Relaxed structures from a DFT study of the aqueous cleavage of the Si-Si bond of SiH2-SiH2 in the ring SiH2(SiH2)3 (a cluster model of amorphous silicon) by water; 3 further explicit waters

They can include metastable forms and fragments. Learned potentials proposed many of the starting structures.

The reactants' complex (16 H, 4 O and 4 Si atoms, singlet), relaxed in B3LYP-D4 in a continuum of water:
24
pbc="F F F"
Si 2.894 -1.02 -0.331
Si 1.758 0.436 -1.818
Si 0.94 1.685 0.024
Si 2.14 0.274 1.506
O -2.219 -0.439 -1.757
O -1.867 -0.476 2.111
O -3.552 0.761 0.323
O -0.294 -1.252 0.01
H 4.375 -1.009 -0.504
H 2.455 -2.441 -0.35
H 2.694 1.222 -2.673
H 0.746 -0.18 -2.715
H 1.429 3.094 0.038
H -0.535 1.723 0.194
H 3.252 0.989 2.198
H 1.354 -0.438 2.546
H -1.808 0.165 -2.394
H -1.47 -0.773 -1.203
H -2.532 -0.01 1.544
H -2.364 -1.179 2.557
H -3.396 1.717 0.308
H -3.11 0.414 -0.492
H -0.809 -1.067 0.835
H -0.081 -2.196 0.043

The products' complex (16 H, 4 O and 4 Si atoms, singlet), relaxed in B3LYP-D4 in a continuum of water:
24
pbc="F F F"
Si 1.432 -1.399 1.268
Si 0.295 -1.943 -0.713
Si -1.984 -2.279 -0.262
Si 0.362 0.386 2.363
O 2.026 2.141 -0.531
O -1.783 1.959 -0.561
O 0.2 1.693 1.348
O 0.149 1.979 -2.516
H 2.85 -1.046 0.972
H 1.433 -2.586 2.168
H 0.871 -3.177 -1.318
H 0.442 -0.839 -1.699
H -2.597 -1.007 0.205
H -2.716 -2.736 -1.473
H -1.013 -0.006 2.763
H 1.106 0.771 3.594
H 1.435 2.052 -1.322
H 2.666 1.417 -0.605
H -1.163 1.829 0.195
H -2.153 -3.3 0.806
H -0.616 1.924 -1.891
H -2.366 1.185 -0.545
H 0.185 1.108 -2.941
H 0.939 1.873 0.696

An intermediate (16 H, 4 O and 4 Si atoms, singlet), relaxed in B3LYP-D4 in a continuum of water:
24
pbc="F F F"
Si 1.29 1.618 -2.583
Si 0.572 -0.567 -3.075
Si -1.457 -0.894 -1.903
Si 1.276 1.802 -0.241
O -2.262 -1.502 1.386
O -0.181 1.2 0.355
O 1.118 -0.654 3.936
O -0.912 0.263 2.63
H 0.346 2.633 -3.135
H 2.655 1.97 -3.07
H 1.657 -1.443 -2.527
H 0.636 -0.761 -4.56
H -1.799 -2.296 -2.373
H -2.371 -0.105 -2.822
H 2.4 1.024 0.351
H 1.373 3.189 0.281
H -1.973 -2.419 1.522
H -1.997 -1.283 0.449
H -0.542 0.735 1.805
H -0.636 0.491 -0.19
H 1.497 -1.456 3.54
H 0.899 -0.905 4.849
H -0.123 -0.13 3.147
H -1.465 -0.511 2.226

A reactant or product on its own (10 H, 1 O and 4 Si atoms, singlet), relaxed in B3LYP-D4 in a continuum of water:
15
pbc="F F F"
O -0.518 -2.37 -0.963
Si 0.924 -2.18 -0.146
Si 0.878 -0.375 1.363
Si 0.473 1.655 0.252
Si -1.687 1.67 -0.665
H -0.852 -1.633 -1.498
H 2.047 -1.987 -1.105
H 1.12 -3.469 0.561
H 2.195 -0.318 2.06
H -0.179 -0.594 2.389
H 0.623 2.799 1.193
H 1.473 1.822 -0.839
H -1.949 2.919 -1.428
H -1.844 0.512 -1.587
H -2.703 1.55 0.414
